Trigonal Ta2CSe2 from first principles

This crystal was modelled from Nb2CSe2 (R-3m; itself a constructed crystal) by replacing Nb by Ta.

The geometry is from r2SCAN+D3(BJ) (our DFT code, 500 eV cutoff) under symmetry constraints. Values from the hybrid HSE06+D3(BJ) (our DFT code) and rVV10 (our DFT code) follow a separate relaxation.

Computing times, on virtual CPUs of a shared AMD EPYC server
Method | k-points | One run
r2SCAN+D3(BJ) (our DFT code) | 13×13×13 | 84 s on 1 CPU
rVV10 (our DFT code) | 13×13×13 | 62 s on 1 CPU
HSE12s (our DFT code) | 11×11×11 | 49 s on 12 CPUs
HSE06+D3(BJ) (our DFT code) | 11×11×11 | 37 s on 12 CPUs
RPA@r2SCAN (VASP) | n/a | not given
One run is the wall time to compute the 5-atom cell from scratch, at fixed geometry with those k-points, plus any analysis of its bands, orbitals and charges, which differs between methods. The RPA's time for a cell covers about twenty starts of its program, on the primitive cell and several k-meshes, which count as one run.

The formation energy's elemental references include diamond-cubic C. HSE06+D3(BJ) (our DFT code): In tests on layered crystals, this functional made a layer's own lattice about 1% too small, and put the layers about 3% too close. HSE06+D3(BJ) tends to make a metal's bands too wide and its moments too large, so a GGA is often nearer to measurement. The density of states is a broadened average over interpolated bands, and can be 20% or more from the value at the Fermi level itself.

Formation energy (eV/atom): r2SCAN+D3(BJ) gives −0.927, HSE06+D3(BJ) gives −0.944, rVV10 gives −0.742
Volume per atom (Å³): r2SCAN+D3(BJ) gives 17.29, HSE06+D3(BJ) gives 16.18, rVV10 gives 17.94
Bulk modulus (GPa): rVV10 gives 67
Density of states at E_F (states/eV per atom): r2SCAN+D3(BJ) gives 0.18, HSE06+D3(BJ) gives 0.17, rVV10 gives 0.20
Shear modulus (GPa): rVV10 gives 36
Highest phonon at Γ (cm⁻¹): r2SCAN+D3(BJ) gives 583, HSE06+D3(BJ) gives 625, rVV10 gives 556

It has no band gap in r2SCAN+D3(BJ), and the states at the Fermi level are mainly Ta d and Se p. It has none in HSE12s or HSE06+D3(BJ) either.

At 0 K, r2SCAN+D3(BJ) finds no imaginary vibration at the zone centre. The RPA's numerical error is about 5 meV per atom in a crystal with a clear gap and 15 in one without, or at times three times that, so it doesn't resolve smaller differences. In RPA@r2SCAN (VASP), at the r2SCAN+D3(BJ) geometry, this crystal's formation energy from the elements is −0.906 eV/atom.

The crystal is trigonal (R-3m). Its primitive cell in fractional coordinates:
a, b, c = 3.319, 3.319, 9.262 Å; α, β, γ = 100.32°, 90°, 60°
C 0 0 0
Se 0.2261 0.5478 0.3217
Se 0.7739 0.4522 0.6783
Ta 0.3756 0.2489 0.8733
Ta 0.6244 0.7511 0.1267